Relaxed structures: GeBiTe3

In GeBiTe3, a fraction x of the Te atoms was replaced by Se. Every composition used one cell of 10 atoms with 6 of these sites, and the atoms and the lattice relaxed.

GeBiTe3 (P-31m), relaxed in LDA (VASP):
{"group": "P-31m", "cell": {"a": 7.311, "c": 6.854}, "sites": [["Bi", "2c", "1/3", "2/3", 0], ["Ge", "2e", 0, 0, 0.1759], ["Te", "6k", 0, 0.3386, 0.2929]]}

GeBiTe3 (P-31m), relaxed in SCAN+rVV10 (VASP):
{"group": "P-31m", "cell": {"a": 7.351, "c": 7.238}, "sites": [["Bi", "2c", "1/3", "2/3", 0], ["Ge", "2e", 0, 0, 0.1661], ["Te", "6k", 0, 0.3353, 0.2778]]}

GeBiTe2Se (C2), relaxed in rVV10 (our DFT code):
{"group": "C2", "cell": {"a": 7.371, "b": 12.619, "c": 7.107, "beta": 90.08}, "sites": [["Bi", "2a", 0, 0.3333, 0], ["Bi", "2a", 0, 0.6704, 0], ["Ge", "4c", 0.0067, 0.996, 0.8267], ["Se", "4c", 0.1686, 0.8344, 0.7398], ["Te", "4c", 0.165, 0.4987, 0.7076], ["Te", "4c", 0.1721, 0.169, 0.7041]]}

Ge2Bi2Te3Se3 (Cm), relaxed in rVV10 (our DFT code):
{"group": "Cm", "cell": {"a": 7.251, "b": 12.517, "c": 7.056, "beta": 91.39}, "sites": [["Bi", "4b", 0.4965, 0.1667, 0.9929], ["Ge", "2a", 0.0025, 0, 0.828], ["Ge", "2a", 0.0122, 0, 0.1768], ["Se", "2a", 0.3411, 0, 0.2599], ["Se", "4b", 0.1598, 0.1632, 0.7317], ["Te", "2a", 0.1581, 0.5, 0.6943], ["Te", "4b", 0.3369, 0.3282, 0.2959]]}

Ge2Bi2Te3Se3 (Cm), relaxed in LDA (VASP):
{"group": "Cm", "cell": {"a": 7.051, "b": 12.165, "c": 6.813, "beta": 91.39}, "sites": [["Bi", "4b", 0.4971, 0.1667, 0.9925], ["Ge", "2a", 0.0013, 0, 0.8267], ["Ge", "2a", 0.0114, 0, 0.1793], ["Se", "2a", 0.3429, 0, 0.262], ["Se", "4b", 0.1608, 0.1639, 0.7284], ["Te", "2a", 0.1564, 0.5, 0.6865], ["Te", "4b", 0.3361, 0.3269, 0.3018]]}

Ge2Bi2Te3Se3 (Cm), relaxed in SCAN+rVV10 (VASP):
{"group": "Cm", "cell": {"a": 7.093, "b": 12.278, "c": 7.125, "beta": 90.89}, "sites": [["Bi", "4b", 0.497, 0.1667, 0.9934], ["Ge", "2a", 0.0054, 0, 0.8338], ["Ge", "2a", 0.0097, 0, 0.1707], ["Se", "2a", 0.3374, 0, 0.2518], ["Se", "4b", 0.1608, 0.1624, 0.7383], ["Te", "2a", 0.163, 0.5, 0.7032], ["Te", "4b", 0.3345, 0.3293, 0.2885]]}

Ge2Bi2TeSe5 (Cm), relaxed in rVV10 (our DFT code):
{"group": "Cm", "cell": {"a": 7.144, "b": 12.185, "c": 6.87, "beta": 91.34}, "sites": [["Bi", "4b", 0.4985, 0.1677, 0.0071], ["Ge", "2a", 0.0012, 0, 0.1757], ["Ge", "2a", 0.0054, 0, 0.8199], ["Se", "2a", 0.3302, 0, 0.2804], ["Se", "4b", 0.166, 0.1673, 0.7271], ["Se", "4b", 0.3398, 0.3357, 0.2821], ["Te", "2a", 0.1544, 0.5, 0.6913]]}

GeBiSe3 (P-31m), relaxed in rVV10 (our DFT code):
{"group": "P-31m", "cell": {"a": 7.008, "c": 6.765}, "sites": [["Bi", "2c", "1/3", "2/3", 0], ["Ge", "2e", 0, 0, 0.1803], ["Se", "6k", 0, 0.3319, 0.2846]]}

GeBiSe3 (P-31m), relaxed in LDA (VASP):
{"group": "P-31m", "cell": {"a": 6.822, "c": 6.518}, "sites": [["Bi", "2c", "1/3", "2/3", 0], ["Ge", "2e", 0, 0, 0.1828], ["Se", "6k", 0, 0.3336, 0.2896]]}

GeBiSe3 (P-31m), relaxed in SCAN+rVV10 (VASP):
{"group": "P-31m", "cell": {"a": 6.86, "c": 6.854}, "sites": [["Bi", "2c", "1/3", "2/3", 0], ["Ge", "2e", 0, 0, 0.1739], ["Se", "6k", 0, 0.3303, 0.2764]]}
